Relaxed crystal structures

La2RuPd (Amm2), relaxed in r2SCAN:
{"group": "Amm2", "cell": {"a": 4.566, "b": 4.149, "c": 10.312}, "sites": [["La", "2a", 0, 0, 0.136], ["Pd", "2a", 0, 0, 0.4273], ["La", "2b", 0.5, 0, 0.8413], ["Ru", "2b", 0.5, 0, 0.6131]]}

La2NiPd (Amm2), relaxed in r2SCAN:
{"group": "Amm2", "cell": {"a": 4.525, "b": 3.924, "c": 10.928}, "sites": [["La", "2a", 0, 0, 0.133], ["Pd", "2a", 0, 0, 0.4179], ["La", "2b", 0.5, 0, 0.863], ["Ni", "2b", 0.5, 0, 0.5826]]}

La2RhPd (Amm2), relaxed in r2SCAN:
{"group": "Amm2", "cell": {"a": 4.426, "b": 3.999, "c": 11.085}, "sites": [["La", "2a", 0, 0, 0.136], ["Pd", "2a", 0, 0, 0.4179], ["La", "2b", 0.5, 0, 0.8608], ["Rh", "2b", 0.5, 0, 0.6008]]}

La2CoPd (Amm2), relaxed in r2SCAN:
{"group": "Amm2", "cell": {"a": 4.643, "b": 3.913, "c": 10.717}, "sites": [["La", "2a", 0, 0, 0.135], ["Pd", "2a", 0, 0, 0.4211], ["La", "2b", 0.5, 0, 0.8555], ["Co", "2b", 0.5, 0, 0.5846]]}

La2PdAu (Amm2), relaxed in r2SCAN:
{"group": "Amm2", "cell": {"a": 4.721, "b": 4.003, "c": 11.322}, "sites": [["La", "2a", 0, 0, 0.137], ["Pd", "2a", 0, 0, 0.4144], ["La", "2b", 0.5, 0, 0.8672], ["Au", "2b", 0.5, 0, 0.5876]]}

La2PdAg (Amm2), relaxed in PBEsol:
{"group": "Amm2", "cell": {"a": 4.719, "b": 3.967, "c": 11.102}, "sites": [["La", "2a", 0, 0, 0.143], ["Pd", "2a", 0, 0, 0.423], ["La", "2b", 0.5, 0, 0.8671], ["Ag", "2b", 0.5, 0, 0.5828]]}

LaYPd2 (Amm2), relaxed in PBEsol:
{"group": "Amm2", "cell": {"a": 4.589, "b": 3.773, "c": 10.642}, "sites": [["La", "2a", 0, 0, 0.137], ["Pd", "2a", 0, 0, 0.411], ["Y", "2b", 0.5, 0, 0.8635], ["Pd", "2b", 0.5, 0, 0.5818]]}

La2Ni2Zn (C2/c), relaxed in r2SCAN:
{"group": "C2/c", "cell": {"a": 9.544, "b": 5.568, "c": 7.952, "beta": 105.49}, "sites": [["La", "8f", 0.3533, 0.1603, 0.3526], ["Ni", "8f", 0.1349, 0.1396, 0.0074], ["Zn", "4e", 0, 0.1436, 0.25]]}

La2PdAu (Pmma), relaxed in r2SCAN:
{"group": "Pmma", "cell": {"a": 4.746, "b": 3.977, "c": 11.313}, "sites": [["La", "2e", 0.25, 0, 0.1281], ["Pd", "2f", 0.25, 0.5, 0.9133], ["La", "2f", 0.25, 0.5, 0.6422], ["Au", "2e", 0.25, 0, 0.4111]]}

La2PdAu (P21/m), relaxed in r2SCAN:
{"group": "P2_1/m", "cell": {"a": 7.594, "b": 4.806, "c": 5.834, "beta": 92.09}, "sites": [["La", "2e", 0.1802, 0.25, 0.1486], ["La", "2e", 0.696, 0.25, 0.3543], ["Pd", "2e", 0.0431, 0.25, 0.6555], ["Au", "2e", 0.5409, 0.25, 0.8466]]}
